Relaxed crystal structures

Rb2SnAs2S6 (P-3), relaxed in HSEsol:
{"group": "P-3", "cell": {"a": 6.682, "c": 7.483}, "sites": [["Rb", "2d", "1/3", "2/3", 0.399], ["Sn", "1a", 0, 0, 0], ["As", "2d", "1/3", "2/3", 0.937], ["S", "6g", 0.1208, 0.3379, 0.7853]]}

PbSnS2 (Pmc21), relaxed in HSEsol:
{"group": "Pmc2_1", "cell": {"a": 4.029, "b": 4.261, "c": 11.423}, "sites": [["Sn", "2a", 0, 0.8773, 0.122], ["Pb", "2b", 0.5, 0.6308, 0.8791], ["S", "2a", 0, 0.1916, 0.8437], ["S", "2b", 0.5, 0.2765, 0.1352]]}

PbSnS2 (R-3m), relaxed in HSEsol:
{"group": "R-3m", "cell": {"a": 4.116, "c": 20.168}, "sites": [["Sn", "3a", 0, 0, 0], ["Pb", "3b", 0, 0, 0.5], ["S", "6c", 0, 0, 0.2528]]}

SnS (Fm-3m), relaxed in HSEsol:
{"group": "Fm-3m", "cell": {"a": 5.727}, "sites": [["Sn", "4a", 0, 0, 0], ["S", "4b", 0.5, 0.5, 0.5]]}

Li2SnS3 (C2/m), relaxed in HSEsol:
{"group": "C2/m", "cell": {"a": 6.349, "b": 10.989, "c": 6.416, "beta": 109.19}, "sites": [["Sn", "4g", 0, 0.1665, 0], ["Li", "2b", 0, 0.5, 0], ["Li", "2c", 0, 0, 0.5], ["Li", "4h", 0, 0.6709, 0.5], ["S", "4i", 0.2303, 0, 0.2425], ["S", "8j", 0.2533, 0.3259, 0.2392]]}

Li4PbSnS4 (P3m1), relaxed in HSEsol:
{"group": "P3m1", "cell": {"a": 4.066, "c": 13.401}, "sites": [["S", "1a", 0, 0, 0], ["Sn", "1c", "2/3", "1/3", 0.1237], ["S", "1b", "1/3", "2/3", 0.252], ["Li", "1a", 0, 0, 0.3108], ["Li", "1b", "1/3", "2/3", 0.4344], ["S", "1a", 0, 0, 0.4932], ["Li", "1c", "2/3", "1/3", 0.5521], ["Li", "1a", 0, 0, 0.6759], ["S", "1c", "2/3", "1/3", 0.7342], ["Pb", "1b", "1/3", "2/3", 0.8685]]}

Tl2Cu2SnS4 (C222), relaxed in HSEsol:
{"group": "C222", "cell": {"a": 5.638, "b": 12.959, "c": 5.603}, "sites": [["Sn", "2a", 0, 0, 0], ["Cu", "2b", 0, 0.5, 0], ["Cu", "2d", 0, 0, 0.5], ["Tl", "4k", 0.25, 0.25, 0.7588], ["S", "8l", 0.2466, 0.1055, 0.246]]}

Tl2Cu2SnS4 (C222), relaxed in HSEsol:
{"group": "C222", "cell": {"a": 5.734, "b": 13.455, "c": 5.14}, "sites": [["Sn", "2a", 0, 0, 0], ["Cu", "2b", 0, 0.5, 0], ["Cu", "2c", 0.5, 0, 0.5], ["Tl", "4k", 0.25, 0.25, 0.759], ["S", "8l", 0.2519, 0.1056, 0.2512]]}

Cs2Cu2SnS4 (C222), relaxed in HSEsol:
{"group": "C222", "cell": {"a": 5.401, "b": 14.135, "c": 5.806}, "sites": [["Sn", "2a", 0, 0, 0], ["Cu", "2d", 0, 0, 0.5], ["Cu", "2c", 0.5, 0, 0.5], ["Cs", "4k", 0.25, 0.25, 0.7451], ["S", "8l", 0.2478, 0.0963, 0.2526]]}

NaLiSnS2 (P4/nmm), relaxed in HSEsol:
{"group": "P4/nmm", "origin": 2, "cell": {"a": 4.036, "c": 12.409}, "sites": [["Li", "2a", 0.75, 0.25, 0], ["S", "2c", 0.25, 0.25, 0.1116], ["Na", "2c", 0.25, 0.25, 0.8244], ["Sn", "2c", 0.25, 0.25, 0.385], ["S", "2c", 0.25, 0.25, 0.5995]]}

SnTaS2 (P63/mmc), relaxed in HSEsol:
{"group": "P6_3/mmc", "cell": {"a": 3.281, "c": 17.35}, "sites": [["Sn", "2a", 0, 0, 0], ["Ta", "2c", "1/3", "2/3", 0.25], ["S", "4e", 0, 0, 0.1607]]}
